Relaxed point defects in BaPbTe2 (R-3m)

Each is one defect in a periodic cell, named by the atoms that it adds and removes. Nearby atoms may have rearranged, and its site needn't be the most stable one. Unless it was free, the lattice is the bulk crystal's, which may come from another functional.

K in place of one Ba atom (Ba11KPb12Te24, charge -1), relaxed in r2SCAN:
48
Lattice="9.6272 0 0 4.8136 8.3374 0 0 0 23.5885" pbc="T T T"
Ba 12.03 4.175 0
Te 2.44 1.417 2.148
Te 7.211 1.422 2.141
Te 4.826 5.553 2.141
Te 9.635 5.575 2.119
Pb 4.802 2.784 3.846
Pb 9.606 2.776 3.903
Pb 7.215 6.965 3.897
Pb 12.043 6.957 3.911
Te 14.428 8.336 5.743
Te 7.238 4.179 5.774
Te 12.001 4.179 5.769
Te 9.615 8.314 5.772
Ba 2.403 1.395 7.84
Ba 7.214 1.394 7.84
Ba 4.809 5.553 7.834
Ba 9.628 5.562 7.869
Te 4.823 2.791 9.986
Te 9.638 2.782 9.987
Te 7.22 6.964 9.986
Te 12.055 6.964 9.988
Pb 9.626 0.002 11.79
Pb 7.222 4.17 11.791
Pb 12.032 4.171 11.79
Pb 9.626 8.336 11.791
Te 2.385 1.375 13.592
Te 7.217 1.377 13.594
Te 4.803 5.56 13.594
Te 9.617 5.551 13.601
Ba 4.813 2.78 15.713
Ba 9.63 2.792 15.746
Ba 7.23 6.947 15.747
Ba 12.033 6.95 15.742
Te 0.009 0.013 17.834
Te 4.824 0.034 17.817
Te 2.437 4.168 17.813
Te 7.204 4.161 17.81
Pb 2.39 1.39 19.669
Pb 7.233 1.398 19.674
Pb 4.817 5.573 19.683
Pb 9.637 5.57 19.739
Te 9.613 2.798 21.442
Te 7.225 6.931 21.437
Te 11.999 6.927 21.434
Te 4.801 2.775 21.464
Ba 4.812 0.001 23.585
K 9.625 0.01 23.584
Ba 7.222 4.178 23.584

K in place of one Ba atom (Ba11KPb12Te24, charge +1), loosely relaxed in r2SCAN:
48
Lattice="9.6272 0 0 4.8136 8.3374 0 0 0 23.5885" pbc="T T T"
Ba 4.758 0.049 0.049
Ba 2.413 4.103 0.056
Ba 7.099 4.137 0.177
K 14.23 8.236 0.655
Te 9.584 5.54 2.015
Te 2.433 1.409 2.234
Te 7.031 1.472 2.249
Te 4.762 5.381 2.25
Pb 4.706 2.727 4.001
Pb 9.576 2.796 3.982
Pb 7.21 6.911 3.993
Pb 11.931 6.894 4.049
Te 14.381 8.305 5.706
Te 7.235 4.177 5.806
Te 11.92 4.182 5.803
Te 9.579 8.245 5.805
Ba 2.377 1.379 7.835
Ba 4.794 5.549 7.841
Ba 7.207 1.384 7.851
Ba 9.613 5.553 7.938
Te 4.81 2.782 9.959
Te 9.666 2.763 9.978
Te 7.22 6.99 9.972
Te 12.073 6.974 10.006
Pb 0.052 0.026 11.719
Pb 4.805 0.017 11.736
Pb 2.423 4.157 11.74
Pb 7.252 4.185 11.712
Te 7.262 1.446 13.505
Te 4.894 5.556 13.508
Te 2.43 1.401 13.626
Te 9.618 5.554 13.565
Ba 12.134 6.994 15.451
Ba 4.927 2.833 15.564
Ba 9.617 2.807 15.663
Ba 7.241 6.925 15.669
Te 5.022 0 17.692
Te 2.521 4.332 17.686
Te 0.043 0.029 17.757
Te 7.26 4.198 17.927
Pb 9.931 5.711 19.296
Pb 2.694 1.544 19.373
Pb 7.319 1.276 19.632
Pb 4.769 5.696 19.616
Te 4.867 2.811 21.404
Te 11.918 6.88 21.471
Te 10.029 1.864 21.565
Te 6.634 7.747 21.574

K in place of one Ba atom (Ba11KPb12Te24, charge +3), relaxed in r2SCAN:
48
Lattice="9.6272 0 0 4.8136 8.3374 0 0 0 23.5885" pbc="T T T"
K 9.624 0.008 -0.001
Te 9.629 5.58 2.138
Te 2.46 1.436 2.174
Te 7.152 1.451 2.182
Te 4.815 5.482 2.183
Pb 4.77 2.766 3.85
Pb 9.607 2.816 3.939
Pb 7.226 6.958 3.945
Pb 12.018 6.963 3.953
Te 9.629 0.021 5.716
Te 7.21 4.174 5.743
Te 12.031 4.22 5.732
Te 9.645 8.326 5.745
Ba 2.404 1.408 7.866
Ba 7.238 1.398 7.883
Ba 4.821 5.586 7.873
Ba 9.615 5.551 7.916
Te 4.813 2.79 9.99
Te 9.637 2.779 10.005
Te 7.216 6.973 9.996
Te 12.042 6.957 10.003
Pb 9.627 0.002 11.792
Pb 7.221 4.172 11.793
Pb 12.032 4.171 11.793
Pb 9.625 8.336 11.792
Te 2.4 1.382 13.581
Te 7.22 1.374 13.583
Te 4.802 5.565 13.579
Te 9.625 5.553 13.596
Ba 4.825 2.793 15.672
Ba 9.617 2.762 15.706
Ba 7.207 6.941 15.704
Ba 12.028 6.938 15.714
Te 4.792 0.021 17.844
Te 7.231 4.168 17.841
Te 2.406 4.129 17.852
Te 4.81 8.326 17.858
Pb 2.415 1.382 19.628
Pb 7.215 1.399 19.632
Pb 4.827 5.535 19.639
Pb 9.668 5.585 19.735
Te 4.81 2.771 21.441
Te 9.621 2.868 21.398
Te 7.285 6.897 21.399
Te 11.983 6.91 21.403
Ba 4.817 0.003 23.58
Ba 7.219 4.178 23.585
Ba 12.031 4.173 23.583

K in place of one Ba atom (Ba11KPb12Te24, atomic moments summing to 0.6 μB), relaxed in r2SCAN:
48
Lattice="9.6272 0 0 4.8136 8.3374 0 0 0 23.5885" pbc="T T T"
K 9.625 0.008 0.003
Ba 7.219 4.175 0
Ba 12.029 4.177 0
Te 4.822 5.527 2.148
Te 9.632 5.57 2.121
Te 2.455 1.421 2.152
Te 7.181 1.43 2.16
Pb 4.79 2.787 3.822
Pb 9.602 2.783 3.93
Pb 12.022 6.943 3.944
Pb 7.233 6.958 3.919
Te 14.429 8.333 5.735
Te 7.223 4.169 5.757
Te 12.008 4.181 5.756
Te 9.626 8.317 5.75
Ba 2.402 1.391 7.858
Ba 7.227 1.395 7.858
Ba 4.818 5.563 7.853
Ba 9.617 5.555 7.895
Te 4.822 2.79 9.984
Te 9.636 2.778 9.991
Te 7.22 6.963 9.989
Te 12.052 6.962 9.985
Pb 9.627 0.002 11.792
Pb 7.222 4.169 11.795
Pb 12.032 4.17 11.792
Pb 9.626 8.335 11.793
Te 2.39 1.377 13.598
Te 7.214 1.374 13.596
Te 4.799 5.557 13.597
Te 9.616 5.553 13.605
Ba 4.818 2.777 15.698
Ba 9.623 2.784 15.725
Ba 7.218 6.948 15.726
Ba 12.026 6.948 15.729
Te 4.811 0.021 17.836
Te 9.631 0.014 17.84
Te 2.428 4.162 17.828
Te 7.216 4.17 17.826
Pb 2.4 1.398 19.641
Pb 7.214 1.406 19.649
Pb 4.814 5.564 19.66
Pb 9.65 5.576 19.757
Te 9.613 2.819 21.434
Te 7.252 6.915 21.427
Te 11.991 6.923 21.43
Te 4.8 2.78 21.46
Ba 4.812 0.001 23.586

K in place of one Ba atom (Ba11KPb12Te24, charge +2, atomic moments summing to 0.6 μB), loosely relaxed in r2SCAN:
48
Lattice="9.6272 0 0 4.8136 8.3374 0 0 0 23.5885" pbc="T T T"
Ba 7.107 4.139 0.139
K 14.205 8.219 0.69
Te 9.586 5.541 2.019
Te 2.466 1.427 2.245
Te 6.981 1.482 2.284
Te 4.749 5.328 2.286
Pb 4.681 2.712 3.994
Pb 9.566 2.802 3.974
Pb 7.207 6.902 3.984
Pb 11.939 6.901 4.028
Te 14.391 8.313 5.688
Te 7.206 4.165 5.785
Te 11.945 4.185 5.775
Te 9.591 8.261 5.777
Ba 2.379 1.38 7.856
Ba 7.228 1.384 7.879
Ba 4.804 5.572 7.872
Ba 9.607 5.548 7.967
Te 4.811 2.782 9.944
Te 9.665 2.76 9.975
Te 7.218 6.991 9.975
Te 12.065 6.97 10.002
Pb 4.806 0.025 11.746
Pb 2.426 4.153 11.749
Pb 7.251 4.18 11.722
Pb 0.043 0.023 11.751
Te 7.26 1.447 13.494
Te 4.896 5.555 13.496
Te 9.622 5.556 13.548
Te 2.428 1.401 13.609
Ba 12.138 7.003 15.457
Ba 4.938 2.833 15.567
Ba 9.613 2.805 15.661
Ba 7.243 6.929 15.67
Te 5.02 0 17.695
Te 2.522 4.33 17.687
Te 0.049 0.032 17.763
Te 7.276 4.21 17.937
Pb 9.93 5.714 19.296
Pb 2.702 1.546 19.386
Pb 7.318 1.276 19.621
Pb 4.773 5.699 19.602
Te 4.875 2.816 21.406
Te 11.944 6.895 21.477
Te 10.021 1.853 21.59
Te 6.618 7.739 21.601
Ba 4.761 0.034 23.58
Ba 2.398 4.11 23.586
